Relaxed surfaces of Cd2CuMnS4 (I-42m)

Miller indices refer to the conventional cell with roughly a = 5.7 Å, c = 10.9 Å. A slab's termination, or an adsorbate's site, needn't be the most stable one. Unless it was free, the lattice is the bulk crystal's, which may come from another functional.

A (110) slab (6 Cd, 3 Cu, 3 Mn and 12 S atoms, net moment 12 μB), relaxed in r2SCAN with the first 8 atoms held:
24
Lattice="6.8013 0 0 -2.0972 6.4699 0 0 0 24.4173" pbc="T T F"
Cu 0 0 11.19
S 0.181 2.294 11.19
Mn 2.352 3.235 11.19
S 2.578 5.591 11.19
Cd 3.401 0 13.189
S 3.325 2.528 13.228
Cd -1.049 3.235 13.189
S -1.124 5.762 13.151
S 0.294 2.298 7.065
S 2.609 5.481 7.065
Mn 6.611 0.138 7.583
Cu 2.081 3.432 7.648
Cd -0.967 3.172 9.075
Cd 1.389 6.411 9.075
S 3.381 2.487 9.185
S -1.046 5.705 9.29
Mn 6.793 0.006 15.213
S 0.245 2.365 15.195
S 2.53 5.508 15.195
Cu 2.423 3.183 15.277
Cd 3.128 0.228 16.771
Cd 5.452 3.424 16.771
S 3.233 2.595 17.325
S -1.203 5.819 17.286

A (102) slab (12 Cd, 6 Cu, 6 Mn and 24 S atoms, net moment 24 μB), relaxed in r2SCAN:
48
Lattice="5.6563 0 0 0 15.7803 0 0 0 24.5237" pbc="T T F"
S 1.462 11.657 7.008
S 1.538 3.868 7.126
S 1.307 0.048 7.267
S 1.38 8.112 7.37
Cd 2.532 13.739 7.718
Mn 2.549 1.891 7.768
Cd 2.537 6.002 7.833
Cu 2.543 9.953 7.875
Cd 0.084 11.754 9.093
S 4.35 1.757 9.233
Cd 0.081 3.87 9.193
S 4.259 9.687 9.231
Cu 0.112 15.685 9.185
Mn 0.083 7.848 9.262
S 4.351 13.871 9.409
S 4.343 5.965 9.522
S 1.461 15.609 11.078
S 1.509 7.664 11.156
Cd 2.916 1.904 11.34
S 1.483 3.992 11.339
Cu 2.895 5.819 11.345
Cd 2.846 9.814 11.344
S 1.394 11.873 11.321
Mn 2.897 13.715 11.295
Mn 0.069 3.873 13.229
S 4.222 5.715 13.202
Cd 0.018 7.774 13.18
Cu 0.067 11.769 13.179
S 4.311 13.596 13.185
Cd 0.088 15.684 13.183
S 4.29 1.979 13.446
S 4.337 9.924 13.367
S 1.515 11.623 15.001
S 1.523 3.717 15.115
S 1.522 0.051 15.29
Cu 2.94 1.903 15.339
S 1.43 7.901 15.293
Mn 2.911 9.74 15.262
Cd 2.909 13.718 15.331
Cd 2.912 5.834 15.431
Cu 5.371 7.635 16.649
Cd 5.365 11.586 16.69
Cd 5.36 3.849 16.806
Mn 5.377 15.697 16.755
S 4.208 9.476 17.154
S 4.135 1.76 17.256
S 4.366 13.72 17.397
S 4.29 5.931 17.516

A (101) slab (12 Cd, 6 Cu, 6 Mn and 24 S atoms, net moment 24 μB), relaxed in r2SCAN:
48
Lattice="5.6563 0 0 0 12.3708 0 0 0 29.4713" pbc="T T F"
S 4.105 10.56 7.664
S 1.146 4.777 7.883
Cu 5.632 11.889 8.308
S 4.228 6.522 8.844
Cd 5.33 8.735 8.776
Cd 2.428 3.017 8.921
S 1.638 0.625 9.076
Mn 5.634 4.976 9.719
Mn 2.942 11.064 9.658
S 1.494 9.275 10.389
S 4.311 3.227 10.527
Cd 2.873 7.195 10.865
Cd 0.05 1.121 11.026
S 1.449 5.198 11.504
S 4.34 11.465 11.567
Cu 0.088 9.736 12.173
Cu 2.88 3.566 12.318
S 4.305 8.03 12.797
S 1.48 1.874 12.971
Cd 0.017 6.027 13.449
Cd 2.897 12.221 13.503
S 1.434 10.217 13.97
S 4.267 4.037 14.081
Mn 2.89 8.486 14.651
Mn 0.062 2.311 14.82
S 1.439 6.76 15.39
S 4.262 0.58 15.501
Cd 2.845 4.77 16.022
Cd 0.069 10.948 15.969
S 4.308 8.923 16.501
S 1.477 2.767 16.674
Cu 0.052 7.231 17.153
Cu 2.916 1.061 17.299
S 1.512 11.703 17.904
S 4.277 5.599 17.967
Cd 2.878 9.676 18.445
Cd 0.045 3.602 18.606
S 1.483 7.571 18.944
S 4.322 1.523 19.082
Mn 2.806 5.821 19.752
Mn 0.114 12.104 19.813
S 4.466 10.173 20.396
S 1.399 4.275 20.627
Cd 5.256 7.78 20.551
Cd 2.502 2.062 20.695
Cu 2.804 11.279 21.164
S 3.974 6.02 21.588
S 1.277 0.238 21.807

A (111) slab (12 Cd, 6 Cu, 6 Mn and 24 S atoms, net moment 24 μB), relaxed in r2SCAN with the first 20 atoms held:
48
Lattice="7.9992 0 0 -3.9996 11.7063 0 0 0 25.1281" pbc="T T F"
Cd 2 1.902 10.42
Cd 5.999 1.902 10.42
S -1.962 9.209 10.949
S 1.962 9.209 10.949
Cu 0 10.34 11.36
Mn 4 10.34 11.36
S 4 5.63 11.735
S 0 5.604 11.807
Cd -2 7.072 12.3
Cd 2 7.072 12.3
S 1.962 2.673 12.828
S 6.038 2.673 12.828
Cu 0 3.803 13.239
Mn 4 3.803 13.239
S 0 10.8 13.614
S 4 10.774 13.686
Cd 2 0.535 14.179
Cd 5.999 0.535 14.179
S -2.038 7.843 14.708
S 2.038 7.843 14.708
S -2.029 10.456 7.177
S 2.029 10.456 7.177
S 4 6.784 7.92
Cu 4 11.039 7.935
Mn 0 11.07 7.938
S 0 6.865 8.311
Cd -2.118 8.274 8.521
Cd 2.118 8.274 8.521
S 1.958 4.139 9.164
S 6.041 4.139 9.164
Cu 4 5.188 9.477
Mn 0 5.077 9.588
S 0 0.458 9.856
S 4 0.456 9.958
Mn 0 8.973 15.162
Cu 4 9.041 15.217
S 0 4.277 15.561
Cd 2.053 5.627 15.646
Cd 5.946 5.627 15.646
S 4 4.146 15.687
Cu 4 2.062 16.443
Mn 0 2.144 16.475
S 2.044 1.093 16.76
S 5.955 1.093 16.76
Cd -2.056 10.393 17.39
Cd 2.056 10.393 17.39
S 4 8.963 17.524
S 0 9.083 17.541
